Relaxed structures from a DFT study of these cases:
- the reaction MoCl5 → MoCl4* + Cl* at a full inhibitor layer of (dimethylamino)trimethylsilane (bound by SiMe3(NMe2) + H* → SiC3H9* + C2H7N; 2.5 per nm²), less one molecule per cell, on amorphous HfO2 with 6.7 OH per nm²
- the reaction O-[C3H9Si]* + MoCl5 → O-MoCl4* + [C3H9Si]Cl at a full inhibitor layer of (dimethylamino)trimethylsilane (bound by SiMe3(NMe2) + H* → SiC3H9* + C2H7N; 2.5 per nm²), less one molecule per cell, on amorphous HfO2 with 6.7 OH per nm²
- MoCl5 adsorbed on a full inhibitor layer of (dimethylamino)trimethylsilane (bound by SiMe3(NMe2) + H* → SiC3H9* + C2H7N; 2.5 per nm²), less one molecule per cell, on amorphous HfO2 with 6.7 OH per nm²
- the reaction O-H* + MoCl5 → O-MoCl4* + HCl at a full inhibitor layer of (dimethylamino)trimethylsilane (bound by SiMe3(NMe2) + H* → SiC3H9* + C2H7N; 2.5 per nm²), less one molecule per cell, on amorphous HfO2 with 6.7 OH per nm²
- the reaction O-[C3H9Si]* + MoCl5 → O-MoCl4* + [C3H9Si]Cl at a full inhibitor layer of (dimethylamino)trimethylsilane (bound by SiMe3(NMe2) + H* → SiC3H9* + C2H7N; 2.5 per nm²) on amorphous HfO2 with 6.7 OH per nm²
- the reaction O-H* + MoCl5 → O-MoCl4* + HCl at a full inhibitor layer of (dimethylamino)trimethylsilane (bound by SiMe3(NMe2) + H* → SiC3H9* + C2H7N; 2.5 per nm²) on amorphous HfO2 with 6.7 OH per nm²
- MoCl5 adsorbed on a full inhibitor layer of (dimethylamino)trimethylsilane (bound by SiMe3(NMe2) + H* → SiC3H9* + C2H7N; 2.5 per nm²) on amorphous HfO2 with 6.7 OH per nm²
- the reaction MoCl5 → MoCl4* + Cl* at a full inhibitor layer of (dimethylamino)trimethylsilane (bound by SiMe3(NMe2) + H* → SiC3H9* + C2H7N; 2.5 per nm²) on amorphous HfO2 with 6.7 OH per nm²

They can include metastable forms and reference structures, such as a clean host or a free molecule. Learned potentials proposed many of the starting structures, and made any amorphous part.

A slab (C9Cl5H38Hf28MoO63Si3, net moment 1 μB), relaxed in r2SCAN+rVV10 with the first 49 atoms held:
147
Lattice="11.0452 0 0 -0.3012 10.8186 0 0 0 30" pbc="T T F"
H 3.936 6.808 6
O 4.147 7.473 6.655
H 0.503 1.544 7.021
H 2.618 3.776 7.005
O 1.034 0.885 7.479
O 1.971 3.436 7.627
H 6.892 8.544 7.691
O 1.544 9.102 7.87
O 9.528 8.735 8.066
Hf 3.057 7.979 8.209
H 4.377 10.627 8.22
O 2.018 6.307 8.3
O 4.565 9.685 8.312
O 6.901 8.257 8.61
Hf -0.088 9.996 8.559
O 10.165 4.413 8.75
Hf 2.333 1.742 8.914
O 4.261 1.958 8.916
Hf 1.026 4.792 8.981
H 6.879 6.044 8.958
O 9.872 0.572 9.287
O 6.962 5.309 9.578
O 7.571 2.533 9.751
Hf 8.725 8.243 9.782
O 1.72 0.124 9.932
Hf 5.617 9.168 10.042
O 1.548 3.061 10.13
Hf 8.717 4.309 10.109
O 3.958 7.954 10.117
Hf 5.618 2.347 10.356
O 9.403 6.454 10.389
O 10.53 9.066 10.431
O 5.564 0.263 10.567
Hf 8.797 1.012 10.78
O 7.66 9.826 10.836
O 0.983 5.385 10.872
O 5.046 4.194 10.951
O 6.887 7.56 10.973
O 9.74 2.813 11.216
Hf 6.206 5.764 11.69
O 1.466 8.172 11.661
Hf 0.733 10.249 11.7
Hf -0.152 6.857 11.828
Hf 0.517 3.438 11.92
O 7.726 4.499 11.956
O 4.279 2.079 12.061
O 6.846 1.814 12.203
Hf 3.387 7.977 12.179
O 5.192 9.052 12.168
O 9.973 0.206 12.223
O 1.013 1.502 12.355
O 4.188 6.14 12.377
O 10.251 5.055 12.573
O 2.777 10.178 12.569
Hf 5.235 0.332 12.669
Hf 4.033 3.94 12.822
O 9.366 8.117 12.824
Hf 7.357 8.687 12.796
O 2.045 4.108 13.156
O 6.783 6.828 13.486
Hf 7.397 3.164 13.605
O 5.77 4.337 13.643
O 6.738 10.441 13.606
O 0.43 9.886 13.707
Hf 10.71 1.078 13.949
O 0.371 6.864 13.898
O 10.946 3.165 14.129
O 2.993 8.088 14.255
O 4.467 0.03 14.534
O 8.79 1.806 14.476
Hf 10.211 5.134 14.547
O 3.725 2.73 14.661
Hf 10.12 8.595 14.749
Hf 2.23 10.068 14.705
O 6.365 1.845 14.865
O 8.228 4.72 14.872
O 7.789 8.616 14.985
O 1.442 1.22 15.094
Hf 1.824 3.305 15.057
O 9.494 10.476 15.093
Hf 7.815 0.22 15.348
O 3.208 5.213 15.304
H 5.106 5.906 15.335
Hf 7.451 6.618 15.373
Hf 1.864 6.821 15.355
O 9.484 6.799 15.584
O 0.747 5.029 15.761
Hf 4.705 1.494 15.906
O 0.931 8.614 15.852
O 5.585 6.015 16.188
H 10.418 2.44 16.557
O 3.032 10.76 16.615
H 6.155 3.564 16.702
O 6.347 0.522 16.979
O 5.261 3.32 16.968
O 2.473 3.255 17.186
Hf 3.934 4.903 17.169
H 2.684 0.05 17.316
O 2.744 6.711 17.283
H 10.315 3.982 17.418
C 10.595 2.937 17.513
Cl 8.618 10.096 17.632
O 7.816 7.304 17.701
H 7.967 8.31 17.69
H 0.908 0.245 17.763
H 2.661 7.277 18.053
H 9.912 2.46 18.223
Si 1.256 2.686 18.231
Cl 10.828 6.603 18.322
Cl 7.717 4.609 18.406
H 4.317 9.272 18.445
H 3.845 1.579 18.493
H 5.973 8.682 18.538
Si 6.124 0.35 18.63
C 1.233 0.85 18.615
C 5.279 9.417 18.945
H 2.12 0.424 19.085
O 4.075 5.13 19.119
Mo 8.819 6.475 19.143
C 4.697 1.466 19.163
H 0.426 0.75 19.349
H 7.951 1.864 19.311
H 5.056 2.471 19.389
H 1.38 4.658 19.745
C 7.47 0.991 19.761
C 1.389 3.573 19.849
H 6.133 6.952 19.916
H 8.243 0.268 20.002
H 5.155 9.219 20.012
H 4.294 1.035 20.087
H 3.035 7.973 20.066
H 2.313 3.289 20.35
Cl 8.539 8.321 20.407
H 0.549 3.286 20.487
Si 4.119 5.784 20.621
H 1.834 6.786 20.614
H 6.995 1.334 20.686
C 5.848 6.442 20.838
C 2.851 7.155 20.769
H 6.525 5.607 21.022
Cl 9.297 5.299 21.075
H 5.964 7.15 21.661
H 4.326 3.591 21.77
H 2.882 7.592 21.771
C 3.844 4.546 21.995
H 2.793 4.355 22.21
H 4.304 4.934 22.908

A slab (C9H38Hf28O63Si3), relaxed in r2SCAN+rVV10 with the first 49 atoms held:
141
Lattice="11.0452 0 0 -0.3012 10.8186 0 0 0 30" pbc="T T F"
H 3.936 6.808 6
O 4.147 7.473 6.655
H 0.503 1.544 7.021
H 2.618 3.776 7.005
O 1.034 0.885 7.479
O 1.971 3.436 7.627
H 6.892 8.544 7.691
O 1.544 9.102 7.87
O 9.528 8.735 8.066
Hf 3.057 7.979 8.209
H 4.377 10.627 8.22
O 2.018 6.307 8.3
O 4.565 9.685 8.312
O 6.901 8.257 8.61
Hf -0.088 9.996 8.559
O 10.165 4.413 8.75
Hf 2.333 1.742 8.914
O 4.261 1.958 8.916
Hf 1.026 4.792 8.981
H 6.879 6.044 8.958
O 9.872 0.572 9.287
O 6.962 5.309 9.578
O 7.571 2.533 9.751
Hf 8.725 8.243 9.782
O 1.72 0.124 9.932
Hf 5.617 9.168 10.042
O 1.548 3.061 10.13
Hf 8.717 4.309 10.109
O 3.958 7.954 10.117
Hf 5.618 2.347 10.356
O 9.403 6.454 10.389
O 10.53 9.066 10.431
O 5.564 0.263 10.567
Hf 8.797 1.012 10.78
O 7.66 9.826 10.836
O 0.983 5.385 10.872
O 5.046 4.194 10.951
O 6.887 7.56 10.973
O 9.74 2.813 11.216
Hf 6.206 5.764 11.69
O 1.466 8.172 11.661
Hf 0.733 10.249 11.7
Hf -0.152 6.857 11.828
Hf 0.517 3.438 11.92
O 7.726 4.499 11.956
O 4.279 2.079 12.061
O 6.846 1.814 12.203
Hf 3.387 7.977 12.179
O 5.192 9.052 12.168
O 9.969 0.188 12.262
O 4.173 6.125 12.349
O 1 1.497 12.355
Hf 5.181 0.306 12.646
O 10.28 5.044 12.592
O 2.783 10.198 12.573
Hf 4.035 3.952 12.809
O 9.4 8.107 12.81
Hf 7.372 8.672 12.762
O 2.063 4.032 13.151
O 6.748 6.875 13.471
O 6.725 10.456 13.481
Hf 7.47 3.157 13.58
O 5.796 4.323 13.61
O 0.438 9.914 13.73
O 0.393 6.874 13.912
Hf 10.778 1.073 13.993
O -0.06 3.164 14.204
O 2.995 8.102 14.242
O 8.848 1.758 14.318
Hf 10.244 5.156 14.577
O 4.21 10.804 14.561
Hf 10.142 8.613 14.749
O 3.838 2.767 14.781
Hf 2.249 10.082 14.751
O 6.466 1.866 14.901
O 8.293 4.703 14.85
O 7.901 8.739 14.904
H 5.668 4.98 14.971
O 1.541 1.233 15.081
Hf 1.868 3.354 15.106
Hf 7.878 0.165 15.153
O 3.189 5.207 15.185
Hf 7.481 6.634 15.405
Hf 1.904 6.821 15.375
O 9.594 10.528 15.383
O 9.511 6.841 15.614
O 0.748 5.04 15.83
Hf 4.819 1.472 15.902
O 5.789 5.426 15.879
O 0.978 8.643 15.863
O 3.36 0.028 16.688
O 6.634 0.235 16.835
Hf 4.162 4.9 16.988
H 10.468 2.85 17.196
O 2.555 3.445 17.162
O 2.97 6.693 17.193
H 2.67 0.25 17.32
O 5.157 2.991 17.35
O 7.081 7.14 17.283
H 0.229 1.284 17.38
H 6.028 3.094 17.745
H 8.617 9.275 17.67
H 7.706 7.622 17.825
C 0.024 2.236 17.876
H 2.977 7.22 17.995
H 5.346 8.463 18.357
Si 6.599 10.585 18.408
Si 1.563 3.125 18.465
C 8.337 9.893 18.527
H 0.474 5.323 18.581
H 9.071 10.701 18.573
H 4.294 9.84 18.744
H 10.445 2.032 18.753
O 4.586 5.318 18.871
C 5.276 9.394 18.924
H 7.542 2.045 19.185
H 2.634 1.013 19.269
C 1.057 4.718 19.28
H 8.46 9.292 19.433
C 6.837 1.273 19.513
H 5.837 1.709 19.55
C 2.509 2.033 19.644
H 1.924 5.302 19.59
H 3.506 2.442 19.817
H 6.826 7.28 19.904
H 5.358 9.164 19.989
H 7.425 5.638 20.082
H 0.443 4.528 20.165
Si 4.976 5.704 20.409
H 3.553 7.77 20.4
H 7.112 1.002 20.536
C 6.72 6.368 20.489
H 2.004 1.962 20.61
H 5.519 3.384 21.15
C 3.756 6.954 21.096
H 2.804 6.481 21.346
C 4.893 4.2 21.518
H 7.008 6.58 21.522
H 3.873 3.824 21.623
H 4.144 7.405 22.014
H 5.251 4.459 22.519

A slab (C9H38Hf28O63Si3), relaxed in r2SCAN+rVV10 with the first 49 atoms held:
141
Lattice="11.0452 0 0 -0.3012 10.8186 0 0 0 30" pbc="T T F"
H 3.936 6.808 6
O 4.147 7.473 6.655
H 0.503 1.544 7.021
H 2.618 3.776 7.005
O 1.034 0.885 7.479
O 1.971 3.436 7.627
H 6.892 8.544 7.691
O 1.544 9.102 7.87
O 9.528 8.735 8.066
Hf 3.057 7.979 8.209
H 4.377 10.627 8.22
O 2.018 6.307 8.3
O 4.565 9.685 8.312
O 6.901 8.257 8.61
Hf -0.088 9.996 8.559
O 10.165 4.413 8.75
Hf 2.333 1.742 8.914
O 4.261 1.958 8.916
Hf 1.026 4.792 8.981
H 6.879 6.044 8.958
O 9.872 0.572 9.287
O 6.962 5.309 9.578
O 7.571 2.533 9.751
Hf 8.725 8.243 9.782
O 1.72 0.124 9.932
Hf 5.617 9.168 10.042
O 1.548 3.061 10.13
Hf 8.717 4.309 10.109
O 3.958 7.954 10.117
Hf 5.618 2.347 10.356
O 9.403 6.454 10.389
O 10.53 9.066 10.431
O 5.564 0.263 10.567
Hf 8.797 1.012 10.78
O 7.66 9.826 10.836
O 0.983 5.385 10.872
O 5.046 4.194 10.951
O 6.887 7.56 10.973
O 9.74 2.813 11.216
Hf 6.206 5.764 11.69
O 1.466 8.172 11.661
Hf 0.733 10.249 11.7
Hf -0.152 6.857 11.828
Hf 0.517 3.438 11.92
O 7.726 4.499 11.956
O 4.279 2.079 12.061
O 6.846 1.814 12.203
Hf 3.387 7.977 12.179
O 5.192 9.052 12.168
O 9.963 0.181 12.263
O 4.171 6.122 12.344
O 0.995 1.492 12.351
Hf 5.177 0.304 12.641
O 10.286 5.045 12.593
O 2.783 10.194 12.566
Hf 4.036 3.958 12.808
O 9.402 8.103 12.804
Hf 7.377 8.688 12.757
O 2.068 4.003 13.152
O 6.738 6.887 13.469
O 6.71 10.461 13.497
Hf 7.488 3.146 13.582
O 5.807 4.311 13.586
O 0.438 9.914 13.733
O 0.392 6.881 13.917
Hf 10.776 1.069 13.993
O -0.067 3.162 14.203
O 2.998 8.109 14.247
O 8.849 1.741 14.312
O 4.493 0.021 14.55
Hf 10.242 5.159 14.577
O 8.298 4.696 14.831
Hf 10.138 8.612 14.755
Hf 2.246 10.083 14.756
O 6.487 1.887 14.942
O 3.863 2.808 14.858
H 5.745 4.887 14.916
O 7.923 8.754 14.874
O 1.543 1.241 15.079
Hf 1.861 3.345 15.109
O 3.207 5.232 15.132
Hf 7.885 0.154 15.171
Hf 7.461 6.651 15.379
Hf 1.902 6.827 15.384
O 9.604 10.531 15.397
O 9.495 6.84 15.617
O 0.76 5.048 15.816
O 5.845 5.319 15.843
Hf 4.842 1.451 15.929
O 0.987 8.645 15.871
O 3.376 0.005 16.679
O 6.613 0.208 16.835
Hf 4.181 4.847 16.893
O 6.883 7.387 17.112
H 10.964 1.694 17.221
O 2.515 3.461 17.167
O 2.951 6.595 17.217
H 2.754 0.149 17.398
H 10.334 3.355 17.369
O 5.073 2.934 17.455
H 6.205 6.951 17.646
H 4.775 8.753 17.75
C 10.892 2.567 17.879
H 5.942 3.006 17.866
H 8.404 8.868 17.926
H 3.078 7.14 17.997
H 7.6 3.746 18.206
H 8.942 10.526 18.302
Si 6.483 10.399 18.379
Si 1.532 3.126 18.47
H 8.222 5.351 18.51
O 5.034 5.597 18.563
C 8.219 9.741 18.551
H 10.302 2.262 18.75
C 5.051 9.242 18.685
H 0.905 5.459 18.946
C 7.691 4.515 18.978
H 4.188 9.81 19.043
H 1.836 0.754 19.184
H 3.364 1.649 19.287
C 2.287 1.716 19.45
H 5.287 8.476 19.422
H 7.431 1.728 19.492
C 1.389 4.66 19.513
C 6.649 0.975 19.617
H 5.681 1.474 19.575
H 8.408 9.455 19.59
Si 6.106 5.196 19.738
H 8.343 4.111 19.758
H 2.371 5.02 19.835
H 7.181 7.403 20.094
H 4.72 3.229 20.388
H 0.795 4.468 20.41
H 2.125 1.849 20.523
H 6.752 0.568 20.628
C 6.661 6.68 20.725
C 5.27 4.008 20.916
H 5.832 7.185 21.226
H 4.552 4.556 21.532
H 7.362 6.354 21.5
H 5.979 3.519 21.589

A slab (C9Cl4H37Hf28MoO63Si3, net moment 1 μB), relaxed in r2SCAN+rVV10 with the first 49 atoms held:
145
Lattice="11.0452 0 0 -0.3012 10.8186 0 0 0 30" pbc="T T F"
H 3.936 6.808 6
O 4.147 7.473 6.655
H 0.503 1.544 7.021
H 2.618 3.776 7.005
O 1.034 0.885 7.479
O 1.971 3.436 7.627
H 6.892 8.544 7.691
O 1.544 9.102 7.87
O 9.528 8.735 8.066
Hf 3.057 7.979 8.209
H 4.377 10.627 8.22
O 2.018 6.307 8.3
O 4.565 9.685 8.312
O 6.901 8.257 8.61
Hf -0.088 9.996 8.559
O 10.165 4.413 8.75
Hf 2.333 1.742 8.914
O 4.261 1.958 8.916
Hf 1.026 4.792 8.981
H 6.879 6.044 8.958
O 9.872 0.572 9.287
O 6.962 5.309 9.578
O 7.571 2.533 9.751
Hf 8.725 8.243 9.782
O 1.72 0.124 9.932
Hf 5.617 9.168 10.042
O 1.548 3.061 10.13
Hf 8.717 4.309 10.109
O 3.958 7.954 10.117
Hf 5.618 2.347 10.356
O 9.403 6.454 10.389
O 10.53 9.066 10.431
O 5.564 0.263 10.567
Hf 8.797 1.012 10.78
O 7.66 9.826 10.836
O 0.983 5.385 10.872
O 5.046 4.194 10.951
O 6.887 7.56 10.973
O 9.74 2.813 11.216
Hf 6.206 5.764 11.69
O 1.466 8.172 11.661
Hf 0.733 10.249 11.7
Hf -0.152 6.857 11.828
Hf 0.517 3.438 11.92
O 7.726 4.499 11.956
O 4.279 2.079 12.061
O 6.846 1.814 12.203
Hf 3.387 7.977 12.179
O 5.192 9.052 12.168
O 9.94 0.188 12.266
O 0.976 1.49 12.354
O 4.183 6.13 12.353
Hf 5.174 0.319 12.647
O 10.28 5.044 12.59
O 2.768 10.197 12.558
Hf 7.394 8.703 12.743
Hf 4.064 3.966 12.871
O 9.389 8.109 12.852
O 2.071 4.028 13.183
O 6.772 6.851 13.415
O 6.739 10.455 13.482
Hf 7.425 3.151 13.586
O 5.818 4.357 13.665
O 0.409 9.905 13.73
O 0.393 6.861 13.916
Hf 10.74 1.059 13.994
O -0.069 3.149 14.195
O 3.036 8.116 14.227
O 8.824 1.763 14.369
O 4.483 0.016 14.538
Hf 10.288 5.138 14.57
Hf 2.238 10.072 14.748
O 3.814 2.733 14.782
O 8.292 4.699 14.815
Hf 10.17 8.597 14.821
O 6.428 1.828 14.876
O 7.796 8.647 14.958
O 1.511 1.214 15.073
Hf 1.878 3.282 15.115
Hf 7.828 0.176 15.177
O 3.374 5.279 15.168
Hf 7.47 6.556 15.211
Hf 1.972 6.801 15.349
O 9.533 10.486 15.359
O 9.448 6.791 15.581
O 0.832 5.034 15.768
O 1.015 8.621 15.809
Hf 4.802 1.435 15.942
O 6.036 6.032 16.616
O 3.069 10.793 16.663
O 6.516 0.23 16.816
H 10.449 2.993 17.044
Hf 4.128 4.932 17.034
O 5.29 3.133 17.177
O 2.584 3.495 17.178
O 2.902 6.677 17.208
H 0.212 1.43 17.331
H 6.191 6.412 17.498
H 2.591 10.593 17.48
H 6.156 3.213 17.589
H 7.226 8.387 17.573
C -0.018 2.407 17.766
H 2.691 7.207 17.998
H 5.49 8.292 18.041
Cl 9.982 8.308 18.207
H 9.158 0.213 18.345
C 6.479 8.668 18.322
Si 6.423 10.523 18.401
Si 1.488 3.267 18.456
H 0.544 5.563 18.47
H 10.37 2.225 18.621
O 4.544 5.301 18.915
C 8.307 0.471 18.981
H 8.207 1.561 18.995
C 1.009 4.899 19.202
Cl 2.017 8.932 19.152
H 2.393 1.136 19.349
H 5.153 1.382 19.321
H 7.567 6.085 19.325
H 6.792 8.24 19.274
H 4.09 10.6 19.282
C 5.328 0.311 19.456
H 7.379 4.334 19.534
H 1.862 5.419 19.647
C 2.283 2.161 19.709
H 8.554 0.148 19.994
H 3.266 2.534 19.996
H 0.285 4.726 20.004
C 7.167 5.311 19.986
Mo -0.137 8.956 20.277
Si 5.332 5.459 20.358
H 5.586 0.161 20.509
H 4.943 7.927 20.498
O -0.208 10.592 20.523
H 1.67 2.113 20.612
H 7.758 5.373 20.904
H 5.172 3.088 21.141
C 4.866 7.069 21.166
Cl 8.87 8.294 21.222
C 4.88 4.072 21.518
H 3.829 7.029 21.51
H 3.809 4.051 21.73
H 5.498 7.264 22.037
Cl 0.922 7.828 21.983
H 5.396 4.218 22.471

A slab (C9H38Hf28O63Si3), relaxed in r2SCAN+rVV10 with the first 49 atoms held:
141
Lattice="11.0452 0 0 -0.3012 10.8186 0 0 0 30" pbc="T T F"
H 3.936 6.808 6
O 4.147 7.473 6.655
H 0.503 1.544 7.021
H 2.618 3.776 7.005
O 1.034 0.885 7.479
O 1.971 3.436 7.627
H 6.892 8.544 7.691
O 1.544 9.102 7.87
O 9.528 8.735 8.066
Hf 3.057 7.979 8.209
H 4.377 10.627 8.22
O 2.018 6.307 8.3
O 4.565 9.685 8.312
O 6.901 8.257 8.61
Hf -0.088 9.996 8.559
O 10.165 4.413 8.75
Hf 2.333 1.742 8.914
O 4.261 1.958 8.916
Hf 1.026 4.792 8.981
H 6.879 6.044 8.958
O 9.872 0.572 9.287
O 6.962 5.309 9.578
O 7.571 2.533 9.751
Hf 8.725 8.243 9.782
O 1.72 0.124 9.932
Hf 5.617 9.168 10.042
O 1.548 3.061 10.13
Hf 8.717 4.309 10.109
O 3.958 7.954 10.117
Hf 5.618 2.347 10.356
O 9.403 6.454 10.389
O 10.53 9.066 10.431
O 5.564 0.263 10.567
Hf 8.797 1.012 10.78
O 7.66 9.826 10.836
O 0.983 5.385 10.872
O 5.046 4.194 10.951
O 6.887 7.56 10.973
O 9.74 2.813 11.216
Hf 6.206 5.764 11.69
O 1.466 8.172 11.661
Hf 0.733 10.249 11.7
Hf -0.152 6.857 11.828
Hf 0.517 3.438 11.92
O 7.726 4.499 11.956
O 4.279 2.079 12.061
O 6.846 1.814 12.203
Hf 3.387 7.977 12.179
O 5.192 9.052 12.168
O 9.967 0.184 12.265
O 0.999 1.496 12.35
O 4.183 6.127 12.35
Hf 5.172 0.304 12.642
O 10.284 5.045 12.6
O 2.785 10.195 12.572
Hf 7.382 8.697 12.748
Hf 4.042 3.951 12.817
O 9.402 8.109 12.796
O 2.069 4.033 13.151
O 6.752 6.889 13.479
O 6.715 10.469 13.467
Hf 7.479 3.155 13.582
O 5.804 4.317 13.62
O 0.441 9.91 13.731
O 0.372 6.885 13.927
Hf 10.79 1.071 13.996
O -0.053 3.163 14.21
O 2.99 8.097 14.236
O 8.86 1.756 14.306
Hf 10.224 5.159 14.586
O 4.213 10.803 14.561
O 3.843 2.76 14.772
O 8.289 4.684 14.845
Hf 10.136 8.608 14.751
Hf 2.249 10.076 14.758
O 6.479 1.871 14.934
O 7.92 8.776 14.858
Hf 7.896 0.164 15.136
O 1.563 1.231 15.068
Hf 1.873 3.357 15.104
H 5.769 4.832 15.053
O 3.209 5.209 15.186
Hf 7.412 6.678 15.383
Hf 1.905 6.818 15.375
O 9.611 10.535 15.392
O 9.451 6.846 15.619
O 0.749 5.042 15.825
Hf 4.812 1.471 15.899
O 0.982 8.64 15.868
O 5.873 5.298 15.954
O 3.09 10.817 16.696
O 6.728 0.183 16.857
Hf 4.164 4.897 16.999
O 6.64 7.536 17.003
H 6.568 8.493 17.053
H 10.608 2.436 17.234
O 2.577 3.446 17.16
O 2.972 6.696 17.185
H 2.756 0.152 17.402
H 0.63 1.049 17.413
O 5.155 2.969 17.364
H 6.084 3.122 17.57
H 8.283 2.528 17.805
C 0.262 1.944 17.919
H 2.992 7.234 17.978
H 9.195 10.184 18.049
Si 7.248 0.326 18.434
H 0.243 5.137 18.414
Si 1.619 3.096 18.483
H 8.075 8.915 18.559
C 7.874 2.077 18.716
C 8.357 9.958 18.716
H 10.728 1.625 18.788
O 4.524 5.303 18.895
H 7.085 2.723 19.103
C 0.883 4.662 19.161
H 4.879 10.017 19.152
H 2.953 1.229 19.45
H 1.663 5.37 19.441
C 5.78 0.026 19.533
H 8.669 2.098 19.464
H 5.151 0.918 19.557
H 6.436 7.496 19.623
H 8.722 10.053 19.743
C 2.666 2.236 19.762
H 3.584 2.799 19.945
H 0.285 4.456 20.054
H 4.936 8.142 20.283
Si 4.977 5.681 20.419
C 5.713 7.391 20.434
H 7.175 4.523 20.477
H 5.772 10.61 20.559
H 2.127 2.143 20.708
H 5.887 3.429 21.004
C 6.246 4.46 21.049
H 2.747 6.381 21.294
H 6.207 7.617 21.383
H 3.016 4.663 21.59
C 3.502 5.641 21.571
H 6.489 4.678 22.093
H 3.823 5.871 22.591

A slab (C9Cl5H38Hf28MoO63Si3, net moment 1 μB), relaxed in r2SCAN+rVV10 with the first 49 atoms held:
147
Lattice="11.0452 0 0 -0.3012 10.8186 0 0 0 30" pbc="T T F"
H 3.936 6.808 6
O 4.147 7.473 6.655
H 0.503 1.544 7.021
H 2.618 3.776 7.005
O 1.034 0.885 7.479
O 1.971 3.436 7.627
H 6.892 8.544 7.691
O 1.544 9.102 7.87
O 9.528 8.735 8.066
Hf 3.057 7.979 8.209
H 4.377 10.627 8.22
O 2.018 6.307 8.3
O 4.565 9.685 8.312
O 6.901 8.257 8.61
Hf -0.088 9.996 8.559
O 10.165 4.413 8.75
Hf 2.333 1.742 8.914
O 4.261 1.958 8.916
Hf 1.026 4.792 8.981
H 6.879 6.044 8.958
O 9.872 0.572 9.287
O 6.962 5.309 9.578
O 7.571 2.533 9.751
Hf 8.725 8.243 9.782
O 1.72 0.124 9.932
Hf 5.617 9.168 10.042
O 1.548 3.061 10.13
Hf 8.717 4.309 10.109
O 3.958 7.954 10.117
Hf 5.618 2.347 10.356
O 9.403 6.454 10.389
O 10.53 9.066 10.431
O 5.564 0.263 10.567
Hf 8.797 1.012 10.78
O 7.66 9.826 10.836
O 0.983 5.385 10.872
O 5.046 4.194 10.951
O 6.887 7.56 10.973
O 9.74 2.813 11.216
Hf 6.206 5.764 11.69
O 1.466 8.172 11.661
Hf 0.733 10.249 11.7
Hf -0.152 6.857 11.828
Hf 0.517 3.438 11.92
O 7.726 4.499 11.956
O 4.279 2.079 12.061
O 6.846 1.814 12.203
Hf 3.387 7.977 12.179
O 5.192 9.052 12.168
O 9.971 0.163 12.253
O 0.99 1.483 12.336
O 4.175 6.115 12.335
Hf 5.174 0.307 12.637
O 10.3 5.044 12.605
O 2.798 10.183 12.563
Hf 4.034 3.991 12.779
O 9.402 8.104 12.781
Hf 7.383 8.689 12.753
O 2.089 3.881 13.156
O 6.766 6.87 13.49
O 6.698 10.458 13.476
Hf 7.493 3.142 13.598
O 5.786 4.279 13.602
O 0.457 9.906 13.734
O 0.369 6.901 13.923
Hf 10.793 1.062 13.979
O 8.864 1.727 14.236
O -0.078 3.153 14.224
O 3 8.102 14.24
O 4.473 0.099 14.546
Hf 10.196 5.169 14.59
Hf 10.134 8.601 14.74
O 8.283 4.659 14.818
O 7.952 8.794 14.839
Hf 2.262 10.079 14.759
H 5.83 4.804 14.934
O 6.523 1.869 14.99
O 3.193 5.197 15.01
Hf 7.917 0.158 15.121
O 1.57 1.235 15.07
Hf 1.826 3.325 15.141
O 3.915 2.885 15.199
Hf 7.354 6.71 15.431
Hf 1.897 6.826 15.382
O 9.635 10.542 15.381
O 9.418 6.857 15.603
O 0.755 5.063 15.778
O 5.883 5.229 15.877
O 0.996 8.622 15.879
Hf 4.923 1.367 16.043
O 6.175 7.724 16.644
Hf 4.136 4.667 16.707
H 6.144 8.681 16.744
O 3.115 10.731 16.695
O 6.666 0.044 16.813
O 3.015 6.446 17.15
H 9.228 1.696 17.195
O 2.384 3.499 17.214
H 2.792 0.012 17.421
H 7.866 2.728 17.642
O 5.068 2.851 17.554
H 0.756 1 17.674
H 9.353 9.97 17.811
H 3.143 6.988 17.935
C 8.463 1.872 17.965
H 10.372 4.037 17.952
H 8.111 8.771 18.247
Si 7.51 0.286 18.258
H 5.681 2.943 18.295
Cl 8.047 5.764 18.37
C 8.492 9.771 18.456
C 1.085 1.371 18.65
Si 1.564 3.185 18.635
H 0.322 5.313 18.634
O 4.94 5.413 18.639
C 0.055 4.259 18.734
H 9.008 2.178 18.86
H 1.923 0.757 18.999
H 1.592 7.629 19.177
H 0.267 1.202 19.356
H 5.539 1.139 19.536
H 2.66 9.017 19.471
H 8.854 9.767 19.488
C 6.246 0.311 19.619
H 5.376 10.196 19.585
H 10.594 4.136 19.696
Mo 6.167 5.647 19.806
H 3.211 7.389 19.909
C 2.338 8.046 19.858
H 3.629 2.985 20.018
C 2.681 3.525 20.076
H 2.902 4.588 20.185
Cl 6.538 7.853 20.308
Cl 6.96 3.564 20.419
H 6.712 0.377 20.604
H 10.335 8.622 20.914
H 2.185 3.223 21.004
H 0.166 10.146 21.129
C 0.019 9.143 21.538
Si 1.62 8.203 21.574
Cl 4.991 5.594 21.799
Cl 1.166 6.271 22.199
H 10.64 9.242 22.539
H 3.1 9.954 22.455
H 3.793 8.348 22.715
C 2.866 8.925 22.74
H 2.496 8.935 23.766
